Relaxed surfaces of Ni3SiH (P4/mbm)

Miller indices refer to the conventional cell with roughly a = 5.0 Å, c = 3.7 Å. A slab's termination, or an adsorbate's site, needn't be the most stable one. Unless it was free, the lattice is the bulk crystal's, which may come from another functional.

A (201) slab (20 H, 60 Ni and 20 Si atoms), relaxed in RPBE with the first 54 atoms held:
100
Lattice="-10.0339 0 0 -5.0169 -9.03 0 0 0 24.4084" pbc="T T F"
H -12.49 -8.739 5.881
H -7.473 -8.739 5.881
Ni -6.079 -0.196 6.722
Ni -1.062 -0.196 6.722
Ni -12.587 -7.292 6.813
Ni -7.57 -7.292 6.813
Si -9.97 -7.205 6.801
Si -4.953 -7.205 6.801
Ni -11.4 -4.835 6.765
Ni -6.383 -4.835 6.765
Si -7.647 -2.876 6.796
Si -2.63 -2.876 6.796
Ni -10.048 -2.781 6.825
Ni -5.031 -2.781 6.825
Ni -8.96 -5.061 6.946
Ni -3.943 -5.061 6.946
Ni -8.521 -0.624 6.939
Ni -3.504 -0.624 6.939
H -10.013 -1.221 7.5
H -4.996 -1.221 7.5
H -12.562 -5.772 7.593
H -7.545 -5.772 7.593
Ni -6.553 -1.792 8.647
Ni -1.536 -1.792 8.647
Ni -11.035 -6.321 8.704
Ni -6.019 -6.321 8.704
Si -12.502 -8.694 8.813
Si -7.485 -8.694 8.813
Si -10.091 -4.162 8.773
Si -5.074 -4.162 8.773
Ni -9.979 -8.716 8.931
Ni -4.962 -8.716 8.931
Ni -7.571 -4.202 8.956
Ni -2.554 -4.202 8.956
Ni -13.519 -6.593 9.099
Ni -8.502 -6.593 9.099
Ni -9.057 -2.078 9.099
Ni -4.04 -2.078 9.099
H -10.034 -7.135 9.911
H -5.017 -7.135 9.911
H -7.525 -2.62 9.911
H -2.508 -2.62 9.911
Ni -11.566 -7.678 10.723
Ni -6.549 -7.678 10.723
Ni -11.011 -3.163 10.723
Ni -5.994 -3.163 10.723
Si -12.542 -5.575 10.954
Ni -10.034 -5.575 10.954
Si -7.525 -5.575 10.954
Ni -5.017 -5.575 10.954
Si -10.034 -1.06 10.954
Ni -7.525 -1.06 10.954
Si -5.017 -1.06 10.954
Ni -2.508 -1.06 10.954
Ni -14.074 -7.938 11.166
Ni -9.057 -7.938 11.166
Ni -8.481 -3.441 11.244
Ni -3.464 -3.442 11.244
H -12.541 -8.539 11.983
H -7.524 -8.539 11.983
H -10.043 -4.037 11.989
H -5.026 -4.038 11.989
Ni -11.549 -4.604 12.836
Ni -6.532 -4.604 12.836
Ni -6.119 -0.131 12.875
Ni -1.102 -0.131 12.875
Ni -12.495 -6.964 12.976
Ni -7.478 -6.964 12.976
Ni -10.102 -2.448 12.964
Ni -5.085 -2.448 12.964
Si -10.031 -7.033 13.114
Si -5.014 -7.033 13.113
Ni -8.661 -0.343 13.119
Ni -3.644 -0.343 13.119
Ni -9.044 -4.909 13.237
Ni -4.027 -4.909 13.237
Si -7.554 -2.467 13.195
Si -2.537 -2.467 13.194
Si -12.517 -8.534 15.006
Si -7.5 -8.534 15.006
Ni -11.053 -6.026 14.985
Ni -6.036 -6.026 14.985
Si -10.133 -3.792 15.04
Si -5.116 -3.793 15.04
Ni -10.073 -8.444 15.105
Ni -5.056 -8.444 15.105
Ni -7.564 -3.95 15.105
Ni -2.547 -3.95 15.106
Ni -8.862 -1.781 15.139
Ni -3.845 -1.782 15.138
Ni -6.379 -1.632 15.059
Ni -1.362 -1.632 15.058
Ni -13.589 -6.461 15.192
Ni -8.573 -6.461 15.192
H -12.397 -5.484 15.874
H -7.38 -5.484 15.873
H -10.109 -0.924 15.904
H -5.092 -0.924 15.904
H -9.992 -6.975 16.011
H -4.975 -6.975 16.01

A (201) slab (10 H, 30 Ni and 10 Si atoms), relaxed in r2SCAN with the first 16 atoms held:
50
Lattice="4.9258 0 0 0 8.8434 0 0 0 24.2073" pbc="T T F"
Ni 0.974 3.745 10.272
Ni 1.489 8.167 10.272
H 2.463 3.203 11.081
H 0 7.625 11.081
Ni 3.952 2.661 11.89
Ni 3.437 7.082 11.89
Ni 0 0.306 12.104
Si 2.463 0.306 12.104
Si 0 4.728 12.104
Ni 2.463 4.728 12.104
Ni 1.489 2.373 12.318
Ni 0.974 6.795 12.318
H 0 1.831 13.126
H 2.463 6.253 13.126
Ni 3.437 1.289 13.935
Ni 3.952 5.71 13.935
H 4.881 1.632 7.117
Ni 3.52 1.144 7.965
Ni 0.043 3.048 8.049
Si 2.41 3.143 8.022
Ni 3.784 5.443 8.007
Si 0.102 7.384 8.016
Ni 2.477 7.464 8.066
Ni 0.987 0.744 8.163
Ni 1.395 5.247 8.168
H 2.441 0.152 8.711
H 0.019 4.54 8.8
Ni 3.466 3.989 9.91
Ni 3.952 8.431 9.857
Si 4.892 1.675 10.011
Si 2.503 6.105 9.981
Ni 2.41 1.656 10.114
Ni 0.034 6.077 10.135
Ni 4.873 3.378 14.094
Ni 2.497 7.801 14.072
Si 2.429 3.359 14.196
Si 0.04 7.772 14.226
Ni 1.003 1.045 14.297
Ni 1.489 5.446 14.35
H 2.482 0.494 15.407
H 4.904 4.881 15.497
Ni 3.45 4.29 16.044
Ni 3.858 8.63 16.039
Ni 0.014 6.413 16.141
Si 4.873 1.891 16.185
Ni 2.506 1.985 16.159
Ni 1.057 3.89 16.242
Si 2.565 6.493 16.191
Ni 1.321 8.435 16.201
H 2.418 3.402 17.091

A (112) slab (14 H, 42 Ni and 14 Si atoms), relaxed in r2SCAN:
70
Lattice="6.9661 0 0 0 7.8748 0 0 0 25.3498" pbc="T T F"
H 0.156 1.074 7.116
H 2.532 6.202 7.127
Ni 3.482 4.802 7.296
Ni 1.77 1.269 7.476
Ni 3.443 7.377 7.95
Si 1.811 3.395 8.039
Si 5.216 3.632 8.018
H 0.031 5.902 7.963
Ni 0.032 7.519 8.019
Ni 6.631 1.996 8.471
Ni 1.664 5.753 8.54
Ni 3.77 1.952 8.589
Ni 5.325 5.785 8.684
Si 5.188 0.22 9.227
Si 1.813 0.156 9.387
Ni 0.13 4.18 9.469
Ni 3.401 4.258 9.593
Ni 1.765 2.34 10.266
H 0.023 2.601 10.273
H 3.527 2.621 10.285
Ni 0.027 6.528 10.313
Ni 3.55 6.558 10.303
Ni 5.258 2.889 10.366
Ni 6.645 1.01 10.947
Si 1.746 5.043 10.948
Ni 3.847 1.042 11.031
Si 5.272 5.075 10.962
Ni 1.77 7.698 11.631
Ni 0.146 3.364 11.934
Ni 3.401 3.406 11.917
H 0.025 7.392 11.863
H 3.518 7.367 11.869
Ni 5.26 7.087 12.148
Si 1.801 1.884 12.675
Si 5.277 1.884 12.675
Ni 0.428 5.822 12.675
Ni 3.106 5.822 12.675
Ni 5.26 4.557 13.202
Ni 0.146 0.405 13.416
Ni 3.401 0.362 13.433
H 0.025 4.251 13.487
H 3.518 4.277 13.48
Ni 1.77 3.945 13.719
Ni 3.847 2.726 14.319
Ni 6.645 2.759 14.402
Si 1.746 6.6 14.401
Si 5.272 6.568 14.388
Ni 5.258 0.879 14.984
Ni 0.027 5.116 15.037
Ni 3.55 5.086 15.046
H 3.527 1.148 15.065
H 0.023 1.168 15.077
Ni 1.765 1.429 15.084
Ni 3.401 7.386 15.757
Ni 0.13 7.463 15.881
Si 1.813 3.613 15.963
Si 5.188 3.549 16.123
Ni 5.325 5.858 16.666
Ni 3.77 1.817 16.761
Ni 1.664 5.89 16.81
Ni 6.631 1.773 16.879
Si 5.216 0.137 17.332
Si 1.811 0.374 17.311
Ni 0.032 4.124 17.331
Ni 3.443 4.267 17.4
H 0.031 5.742 17.386
Ni 1.77 2.5 17.874
Ni 3.482 6.842 18.054
H 0.156 2.694 18.233
H 2.532 5.441 18.222

A (221) slab (14 H, 42 Ni and 14 Si atoms), relaxed in r2SCAN with the first 26 atoms held:
70
Lattice="6.9661 0 0 3.4831 8.1285 0 0 0 24.9949" pbc="T T F"
Ni 5.225 0.01 10.466
Ni 3.483 1.826 10.924
Ni 6.966 1.826 10.924
Si 5.225 5.89 10.924
Si 8.708 5.89 10.924
Ni 1.742 3.641 11.381
H 3.483 3.485 11.711
H 6.966 3.485 11.711
Ni 3.848 7.549 11.711
Ni 6.602 7.549 11.711
Ni 5.225 3.328 12.04
Si 1.742 1.079 12.497
Si 5.225 1.079 12.497
Ni 3.483 5.144 12.497
Ni 6.966 5.144 12.497
Ni 8.708 6.959 12.955
Ni 3.119 2.738 13.284
Ni 7.331 2.738 13.284
H 3.483 6.803 13.284
H 6.966 6.803 13.284
Ni 5.225 6.646 13.614
Ni 3.483 0.333 14.071
Ni 6.966 0.333 14.071
Si 5.225 4.397 14.071
Si 8.708 4.397 14.071
Ni 5.225 2.148 14.528
H 6.047 4.58 6.993
H 7.095 1.862 7.065
Ni 7.045 5.937 7.23
Ni 1.688 1.445 7.488
Si 5.361 7.373 7.846
Ni 6.962 3.353 7.858
H 3.461 4.813 7.897
Ni 3.358 3.194 7.997
Si 8.701 7.216 8.012
Ni 5.101 5.06 8.304
Ni 6.487 0.908 8.443
Ni 3.824 0.811 8.513
Ni 8.774 5.011 8.782
Si 5.186 2.651 9.184
Si 1.633 2.692 9.317
Ni 3.572 6.715 9.323
Ni 6.921 6.593 9.499
Ni 1.737 0.389 9.869
H 3.492 0.214 10.146
H 6.961 0.221 10.116
Ni 6.655 4.232 10.147
Ni 3.786 4.304 10.181
Ni 3.172 6.009 14.816
Ni 7.28 6.04 14.845
H 6.953 1.923 14.875
H 3.484 1.951 14.855
Ni 1.73 1.768 15.127
Ni 7.008 3.678 15.503
Ni 3.394 3.589 15.633
Si 5.382 7.604 15.696
Si 8.705 7.652 15.815
Ni 5.143 5.286 16.218
Ni 3.879 1.267 16.484
Ni 6.55 1.37 16.564
Ni 8.841 5.224 16.692
Si 5.173 3.089 16.99
Ni 3.593 7.112 16.998
Si 1.658 2.929 17.139
H 3.533 5.499 17.087
Ni 6.973 6.907 17.134
Ni 1.776 0.734 17.521
Ni 6.888 4.318 17.759
H 0.201 0.393 17.892
H 7.881 5.673 17.99

A (210) slab (20 H, 60 Ni and 20 Si atoms), relaxed in r2SCAN:
100
Lattice="7.3445 0 0 0 11.0144 0 0 0 24.9944" pbc="T T F"
H 1.561 10.018 7.062
Si 0.007 4.578 7.292
Ni 7.335 9.871 7.551
H 5.352 2.159 7.735
Ni 1.617 6.306 7.731
Ni 5.75 6.309 7.735
H 1.999 2.166 7.753
Ni 1.795 0.438 7.906
Ni 5.578 0.443 7.933
Si 3.701 7.395 7.895
Ni 0.009 2.33 8.096
Si 0.007 7.779 8.247
Ni 3.677 2.006 8.276
Ni 2.146 8.938 8.32
Ni 1.862 3.862 8.412
Ni 5.491 3.857 8.403
Ni 5.256 8.938 8.424
Si 3.692 10.738 8.873
H 1.939 5.428 9.149
Ni 3.679 5.495 9.118
H 5.421 5.419 9.152
Si 0.007 0.214 9.278
Ni 0.003 5.443 9.488
Ni 1.749 1.919 9.865
Ni 5.608 1.936 9.876
Si 3.674 3.247 10.144
Ni 1.788 7.077 10.068
Ni 5.55 7.052 10.103
Si 0.012 3.297 10.296
H 1.825 8.819 10.27
H 5.507 8.802 10.266
Ni 7.341 8.921 10.264
Ni 3.665 8.676 10.352
Ni 1.958 10.53 10.467
Ni 5.398 10.531 10.471
Ni 1.99 4.632 10.772
Ni 5.367 4.618 10.772
Ni 3.676 1.165 11.321
Si 3.668 6.477 11.325
H 1.861 1.067 11.379
H 5.497 1.069 11.384
Ni 0.005 0.981 11.469
Si 0.008 6.785 11.497
Ni 1.768 8.606 12.066
Ni 5.577 8.608 12.067
Ni 1.787 2.631 12.267
Ni 5.563 2.63 12.27
Ni 0.004 4.485 12.336
Si 3.673 9.919 12.347
H 1.838 4.406 12.496
H 5.51 4.405 12.498
Si 0.001 9.907 12.647
Ni 3.676 4.327 12.659
Ni 1.891 6.182 12.725
Ni 5.459 6.18 12.727
Ni 1.905 0.203 12.928
Ni 5.44 0.205 12.928
Si 3.68 2.027 13.497
Ni 3.678 7.831 13.525
H 1.824 7.743 13.611
H 5.533 7.744 13.615
Si 7.341 2.334 13.669
Ni 0.004 7.647 13.673
Ni 1.695 4.193 14.222
Ni 5.662 4.18 14.222
Ni 1.725 9.295 14.524
Ni 5.63 9.296 14.527
Ni 7.337 0.135 14.642
H 1.835 0.009 14.728
Si 3.684 5.514 14.699
Ni 3.669 10.905 14.73
H 5.497 11.007 14.724
Si 0.002 5.565 14.85
Ni 5.46 1.735 14.926
Ni 1.878 1.76 14.891
Ni 1.936 6.876 15.118
Ni 5.422 6.893 15.129
Ni 3.675 3.369 15.506
Si 3.68 8.597 15.716
H 1.749 3.393 15.843
H 5.612 3.384 15.845
Ni 0.007 3.317 15.876
Si 0.019 9.088 16.122
Ni 5.534 4.949 16.582
Ni 1.818 4.955 16.591
Ni 1.584 10.888 16.571
Si 3.679 1.033 16.747
Ni 0.005 6.806 16.718
Ni 5.818 10.888 16.674
Ni 3.681 6.482 16.899
Si 0.029 1.417 17.099
Ni 1.906 8.368 17.061
Ni 5.467 8.373 17.089
H 5.671 6.646 17.242
Ni 2.078 2.502 17.259
Ni 5.29 2.506 17.264
H 1.68 6.653 17.26
Ni 3.663 9.955 17.444
Si 3.679 4.234 17.702
H 5.233 9.808 17.933

A (311) slab (16 H, 48 Ni and 16 Si atoms), relaxed in r2SCAN with the first 28 atoms held:
80
Lattice="6.144 0 0 -0.4406 10.1131 0 0 0 25.452" pbc="T T F"
Ni 4.046 2.709 10.875
Ni -0.124 4.246 11.142
H 2.852 1.458 11.292
Si 5.924 1.458 11.292
H 2.631 6.514 11.292
Si 5.703 6.514 11.292
Ni 5.387 8.782 11.442
Ni 1.658 0.206 11.709
Ni 1.754 2.743 12.009
Ni 1.534 7.8 12.009
Ni 1.851 5.281 12.309
Ni 3.825 6.817 12.576
H 0.657 4.029 12.726
Si 3.729 4.029 12.726
H 0.437 9.086 12.726
Si 3.509 9.086 12.726
Ni 3.632 1.241 12.876
Ni 5.607 2.777 13.143
Ni 5.924 0.258 13.443
Ni 5.703 5.315 13.443
Ni 5.8 7.852 13.743
Ni 1.63 9.389 14.01
Si 1.754 1.544 14.16
H 4.826 1.544 14.16
Si 1.534 6.6 14.16
H 4.606 6.6 14.16
Ni 1.437 3.812 14.31
Ni 3.412 5.349 14.577
H 1.282 1.391 6.7
H 2.593 3.936 7.035
Ni 5.941 1.015 7.296
H 0.181 5.233 7.446
Si -0.138 8.956 7.359
Ni 1.824 2.602 7.655
Ni 2.087 0.135 7.821
Ni 1.756 5.117 7.845
Ni 1.768 7.745 8.019
Ni 3.857 9.213 8.218
Si 3.925 1.484 8.319
Si 3.615 6.363 8.449
Ni 3.694 3.821 8.489
Ni 5.645 5.254 8.879
Ni 5.893 2.612 9.171
Ni 5.642 7.66 9.177
Ni 0.087 0.114 9.484
H 4.889 3.912 9.685
Ni 2.01 1.629 9.804
Si 1.724 3.916 9.767
Si 1.537 9.012 9.822
H 4.572 9.012 9.848
Ni 1.451 6.266 10.002
Ni 3.406 7.779 10.296
Ni 3.954 0.186 10.562
Ni 3.738 5.232 10.6
Ni 3.732 2.856 14.885
Ni 3.527 7.894 14.868
Ni 4.04 0.303 15.137
Ni 6.008 1.827 15.439
H 2.628 4.113 15.602
Si 5.552 9.171 15.648
Si 5.617 4.163 15.688
Ni 5.449 6.446 15.656
H 2.36 9.201 15.788
Ni 1.494 5.384 16.146
Ni 1.309 7.895 16.053
Ni 1.769 0.37 16.283
Ni 1.813 2.783 16.605
Si 3.788 1.69 17.02
Ni 3.586 4.338 17.109
Si 3.58 6.689 17.08
Ni 3.305 8.976 17.169
H 0.69 1.569 17.278
Ni 5.597 0.401 17.424
Ni 5.674 2.987 17.609
Ni 5.465 7.955 17.617
Ni 5.597 5.457 17.83
Ni 1.57 6.645 18.135
Si 1.365 4.349 18.223
H 4.604 9.203 18.338
H -0.015 6.847 18.704

A (201) slab (10 H, 30 Ni and 10 Si atoms), relaxed in r2SCAN with the first 20 atoms held:
50
Lattice="4.9258 0 0 0 8.8434 0 0 0 23.3986" pbc="T T F"
H 2.463 3.203 10.272
H 0 7.625 10.272
Ni 3.952 2.661 11.081
Ni 3.437 7.082 11.081
Ni 0 0.306 11.295
Si 2.463 0.306 11.295
Si 0 4.728 11.295
Ni 2.463 4.728 11.295
Ni 1.489 2.373 11.509
Ni 0.974 6.795 11.509
H 0 1.831 12.318
H 2.463 6.253 12.318
Ni 3.437 1.289 13.126
Ni 3.952 5.71 13.126
Ni 0 3.356 13.34
Si 2.463 3.356 13.34
Si 0 7.778 13.34
Ni 2.463 7.778 13.34
Ni 0.974 1.002 13.554
Ni 1.489 5.423 13.554
Ni 3.567 1.096 7.194
Si 2.378 3.065 7.188
Ni 3.822 5.518 7.194
Si 0.085 7.486 7.188
Ni 0.006 3.082 7.259
Ni 2.456 7.504 7.259
Ni 1.03 0.818 7.356
Ni 1.432 5.24 7.356
H 2.439 0.162 8
H 0.024 4.584 8
Ni 3.471 4.012 9.081
Ni 3.918 8.434 9.081
Si 4.885 1.71 9.161
Si 2.503 6.131 9.161
Ni 2.417 1.671 9.318
Ni 0.046 6.093 9.318
Ni 1.018 3.785 9.446
Ni 1.445 8.207 9.446
H 2.466 0.478 14.677
H 4.923 4.9 14.677
Ni 3.489 4.253 15.237
Ni 3.9 8.675 15.237
Ni 2.48 2.002 15.342
Ni 4.908 6.424 15.342
Si 4.84 1.992 15.36
Si 2.549 6.414 15.36
Ni 1.096 3.955 15.475
Ni 1.367 8.377 15.475
H 2.436 3.405 16.297
H 0.027 7.826 16.297

A (301) slab (14 H, 42 Ni and 14 Si atoms), relaxed in r2SCAN:
70
Lattice="4.9258 0 0 0 12.0678 0 0 0 25.222" pbc="T T F"
H 4.882 1.829 7.124
Ni 1.546 5.338 7.809
Si 2.357 3.249 7.881
Ni 4.872 3.34 7.884
Ni 3.588 1.323 8.047
H 4.851 5.069 8.183
Ni 1.057 1.173 8.277
Si 0.046 11.049 8.477
Ni 2.45 11.093 8.533
Ni 3.733 9.07 8.825
Ni 1.322 8.982 8.914
H 2.448 0.603 9.025
Si 2.495 6.963 9.08
Ni 3.457 4.774 9.334
Ni 0.047 6.72 9.25
H 0.022 8.335 9.73
Ni 0.951 4.393 9.882
Si 0.011 2.308 10.014
Ni 2.498 2.362 10.077
Ni 3.928 0.235 10.186
Ni 1.457 0.119 10.601
Si 2.478 10.023 10.626
H 2.485 4.091 10.727
Ni 0.049 10.074 10.803
Ni 3.579 7.938 10.97
Ni 1.108 7.855 11.246
Ni 2.448 5.723 11.445
Si 0.006 5.766 11.448
H 4.917 11.727 11.511
Ni 3.942 3.671 11.658
Ni 1.478 3.451 12.076
Ni 4.902 1.353 12.244
H 2.471 7.362 12.221
Si 2.458 1.354 12.283
Ni 3.397 11.286 12.347
Si 4.921 9.04 12.938
Ni 0.934 11.175 12.875
H 0.008 3.032 13.001
Ni 2.439 9.041 12.978
Ni 3.941 6.942 13.146
Ni 1.479 6.723 13.564
H 2.454 10.734 13.711
Si 2.468 4.627 13.774
Ni 4.911 4.671 13.777
Ni 3.571 2.539 13.976
Ni 1.116 2.456 14.252
Ni 2.511 0.32 14.419
H 0.022 6.302 14.495
Si 0.015 0.371 14.596
Ni 3.92 10.274 14.621
Ni 1.465 10.158 15.036
Ni 0.036 8.032 15.145
Si 2.474 8.086 15.208
Ni 3.414 6.001 15.34
H 2.485 2.058 15.492
Ni 0.994 5.619 15.887
Ni 2.51 3.674 15.972
Si 0.032 3.43 16.142
H 4.911 9.79 16.197
Ni 3.785 1.412 16.308
Ni 1.27 1.324 16.396
Si 2.508 11.413 16.745
Ni 4.913 11.368 16.688
Ni 3.519 9.221 16.945
H 2.388 5.324 17.039
Ni 1.125 9.071 17.175
Ni 2.409 7.053 17.338
Si 4.82 7.145 17.341
Ni 4.009 5.055 17.413
H 2.42 8.564 18.098

A (301) slab (14 H, 42 Ni and 14 Si atoms), relaxed in r2SCAN:
70
Lattice="4.9258 0 0 0 12.0678 0 0 0 24.0019" pbc="T T F"
H 2.411 4.16 7.182
Si 2.485 9.908 7.215
Ni 1.596 11.989 7.201
Ni 4.854 10.069 7.309
H 0.001 2.705 7.467
Ni 1.239 8.028 7.503
H 4.89 11.864 7.594
Ni 3.786 7.882 7.685
Ni 2.394 5.701 7.928
Si 4.844 5.754 7.944
Ni 3.699 3.652 8.145
Ni 1.231 3.586 8.255
Ni 0.04 1.396 8.538
H 2.421 7.284 8.457
Si 2.432 1.537 8.605
Ni 3.459 11.482 8.773
Ni 0.956 11.135 9.298
Si 4.905 9.02 9.362
Ni 2.471 9.067 9.476
Ni 1.024 6.952 9.623
Si 2.448 4.6 10.023
Ni 3.477 6.78 9.993
H 2.48 10.784 10.137
Ni 4.91 4.687 10.171
Ni 3.62 2.558 10.335
Ni 1.129 2.508 10.611
Si 4.899 0.435 10.787
Ni 2.448 0.349 10.891
H 0.031 6.337 10.901
Ni 3.96 10.344 11.04
Ni 1.493 10.15 11.475
H 2.483 2.001 11.611
Ni 0.068 8.061 11.638
Ni 1.563 5.919 11.745
Si 2.513 8.063 11.68
Si 0.05 3.673 12.321
Ni 4.026 5.817 12.257
Ni 2.531 3.675 12.364
H 0.02 9.734 12.391
Ni 3.956 1.585 12.527
Ni 1.498 1.391 12.962
H 2.494 5.399 13.101
Ni 4.911 11.387 13.111
Si 2.436 11.3 13.214
Ni 3.592 9.228 13.391
Ni 1.157 9.177 13.666
Ni 2.447 7.048 13.831
H 0.017 0.951 13.865
Ni 1.014 4.955 14.009
Si 4.911 7.135 13.979
Ni 3.487 4.783 14.379
Ni 0.008 2.669 14.526
Si 2.442 2.715 14.64
Ni 3.419 0.6 14.704
Ni 0.996 0.254 15.228
Si 4.895 10.199 15.397
H 4.884 4.452 15.545
Ni 2.503 10.339 15.464
Ni 3.694 8.15 15.747
Ni 1.236 8.084 15.857
Si 2.381 5.982 16.058
Ni 4.857 6.034 16.074
Ni 1.324 3.853 16.317
H 2.427 11.939 16.408
Ni 3.702 3.707 16.499
H 2.464 9.03 16.535
Ni 2.392 1.667 16.693
Si 0.022 1.827 16.787
H 4.874 7.575 16.82
Ni 4.059 11.814 16.801

A (301) slab (22 H, 66 Ni and 22 Si atoms), relaxed in r2SCAN:
110
Lattice="4.9258 0 0 0 12.0678 0 0 0 29.9976" pbc="T T F"
Ni 1.582 0.019 7.244
H 2.499 4.228 7.191
Si 2.383 9.972 7.251
Ni 4.891 10.135 7.328
H 0.003 2.768 7.473
Ni 3.645 8.085 7.534
H 4.87 11.924 7.609
Ni 1.102 7.951 7.698
Si 0.039 5.824 7.95
Ni 2.492 5.772 7.934
Ni 1.245 3.687 8.193
Ni 3.717 3.689 8.222
H 2.463 7.345 8.468
Ni 0.029 1.468 8.558
Si 2.481 1.632 8.609
Ni 3.452 11.535 8.756
Si 4.923 9.086 9.369
Ni 0.949 11.206 9.351
Ni 2.456 9.14 9.515
Ni 3.875 7.016 9.662
Si 2.468 4.675 10.034
Ni 1.428 6.833 9.982
Ni 0 4.76 10.181
H 2.481 10.841 10.166
Ni 1.227 2.626 10.463
Ni 3.72 2.603 10.477
Si 4.892 0.554 10.829
Ni 2.451 0.419 10.866
H 4.913 6.38 10.912
Ni 4.011 10.464 11.015
H 2.455 2.096 11.577
Ni 4.917 8.129 11.644
Ni 1.543 10.183 11.571
Si 2.431 8.059 11.669
Ni 3.41 5.99 11.8
Si 0 3.645 12.312
Ni 0.965 5.799 12.264
Ni 2.465 3.738 12.37
H 0.004 9.803 12.391
Ni 1.208 1.567 12.72
Ni 3.672 1.539 12.751
H 2.458 5.368 13.139
Ni 0.019 11.426 13.131
Si 2.484 11.534 13.158
Ni 3.41 9.39 13.261
Ni 0.941 9.133 13.78
H 0.003 1.026 13.859
Ni 2.46 7.056 13.907
Si 4.894 7.067 13.864
Ni 3.978 4.963 13.989
Ni 1.511 4.717 14.487
Si 2.459 2.593 14.58
Ni 4.914 2.698 14.619
H 2.457 8.746 14.643
Ni 1.255 0.52 14.983
Ni 3.718 0.49 15.014
H 4.92 4.332 15.355
Ni 2.451 10.379 15.379
Si 4.922 10.484 15.417
Ni 3.973 8.36 15.51
Ni 1.515 8.114 16.008
Si 2.431 6.01 16.134
Ni 4.923 6.022 16.091
H 2.466 12.051 16.139
Ni 3.404 3.944 16.218
Ni 0.947 3.688 16.737
Si 0.021 1.543 16.84
Ni 2.482 1.651 16.866
H 4.921 7.709 16.859
Ni 1.209 11.539 17.247
Ni 3.671 11.511 17.278
H 2.467 3.274 17.607
Ni 0.002 9.339 17.628
Ni 3.428 7.278 17.734
Si 2.463 9.432 17.686
Ni 0.947 7.087 18.197
Si 4.894 5.018 18.329
Ni 4.006 2.894 18.426
Ni 2.454 4.948 18.353
H 4.918 10.981 18.421
Ni 1.548 2.613 18.982
Ni 4.914 0.591 19.131
H 2.45 6.697 19.086
Si 2.429 0.455 19.168
Ni 1.257 10.474 19.521
Ni 3.69 10.451 19.534
H 0.018 2.236 19.832
Ni 2.463 8.317 19.816
Ni 3.891 6.245 20.015
Si 0.005 8.402 19.964
Ni 1.412 6.061 20.335
Ni 4.919 3.938 20.483
Ni 3.412 1.871 20.646
Si 2.46 3.991 20.629
Ni 0.989 1.543 21.241
Si 0.018 11.445 21.389
Ni 2.492 11.609 21.44
H 0 5.733 21.53
Ni 1.254 9.388 21.776
Ni 3.708 9.39 21.804
Si 2.502 7.253 22.048
Ni 0.029 7.305 22.063
Ni 3.565 5.126 22.299
H 2.407 1.153 22.389
Ni 1.182 4.992 22.464
H 2.465 10.309 22.524
Ni 2.428 2.942 22.67
Si 4.845 3.105 22.747
Ni 4.045 0.99 22.753
H 0.036 8.85 22.806
